Relaxed point defects in VTi3O6 (Pc)

Each is one defect in a periodic cell, named by the atoms that it adds and removes. Nearby atoms may have rearranged, and its site needn't be the most stable one. Unless it was free, the lattice is the bulk crystal's, which may come from another functional.

One O vacancy (O47Ti24V8, net moment 8.2 μB), relaxed in r2SCAN:
79
Lattice="0 -10.1011 0 4.6819 5.0506 7.3947 -6.3381 -5.0506 7.421" pbc="T T T"
O -0.153 -6.016 1.881
O -0.152 -0.953 1.86
Ti -1.389 -2.519 2.544
Ti -1.379 -7.588 2.553
Ti 1.422 -5.048 2.594
Ti 1.417 -0.001 2.579
O -2.238 -9.274 2.948
O 0.518 -8.365 2.988
O -2.245 -4.188 2.999
O 0.507 -3.31 2.973
O -1.327 -6.851 4.374
O 1.382 -5.818 4.402
O -1.339 -1.78 4.365
O 1.4 -0.79 4.395
V -2.234 -10.104 4.836
Ti 0.554 -7.59 4.837
Ti 0.534 -2.535 4.816
V -2.231 -5.06 4.855
O 2.112 -3.472 5.526
O -0.573 -9.149 5.575
O -3.38 -8.519 5.56
O -0.587 -4.059 5.552
O -3.375 -3.471 5.578
O 2.13 1.554 5.569
Ti -1.805 -7.584 6.243
Ti 3.699 -2.564 6.233
Ti -1.806 -2.508 6.248
Ti 3.715 2.47 6.231
Ti -4.502 -10.105 6.296
Ti -4.502 -5.053 6.301
Ti 0.955 -5.062 6.273
Ti 0.995 -0.009 6.286
O -5.416 -11.836 6.7
O -2.656 -10.938 6.705
O -5.411 -6.798 6.71
O 0.104 -6.793 6.691
O -2.649 -5.909 6.71
O 0.093 -1.742 6.687
O 2.848 -0.873 6.693
O -4.528 -9.313 8.121
O -1.748 -8.316 8.079
O -4.515 -4.262 8.122
O 0.992 -4.285 8.074
O -1.744 -3.254 8.078
O 3.772 -3.255 8.069
O 0.987 0.773 8.102
O 3.755 1.811 8.055
V 2.889 -5.066 8.436
Ti -5.385 -12.615 8.537
Ti -5.373 -7.554 8.542
Ti 0.12 -7.583 8.536
Ti 0.129 -2.527 8.532
V 2.869 0.004 8.546
V -2.65 -10.089 8.579
V -2.636 -5.04 8.569
O 1.724 -6.63 9.235
O -3.793 -11.679 9.283
O -3.781 -6.631 9.283
O -0.982 -6.023 9.289
O 1.728 -1.585 9.266
O -0.986 -0.963 9.286
Ti -2.222 -7.611 9.962
Ti 0.593 -5.058 9.971
Ti -2.213 -2.523 9.959
Ti 0.588 -0.01 9.984
O -0.32 -8.37 10.399
O -3.067 -4.193 10.42
O -0.315 -3.314 10.393
O -3.076 -9.277 10.453
O -2.161 -6.856 11.786
O 0.573 -5.842 11.798
O -2.169 -1.782 11.805
O 0.577 -0.786 11.81
Ti -0.29 -7.587 12.237
Ti -0.299 -2.521 12.23
V -3.055 -5.073 12.27
V -3.076 -10.142 12.395
O -1.401 -9.147 13.001
O -1.391 -4.088 12.966
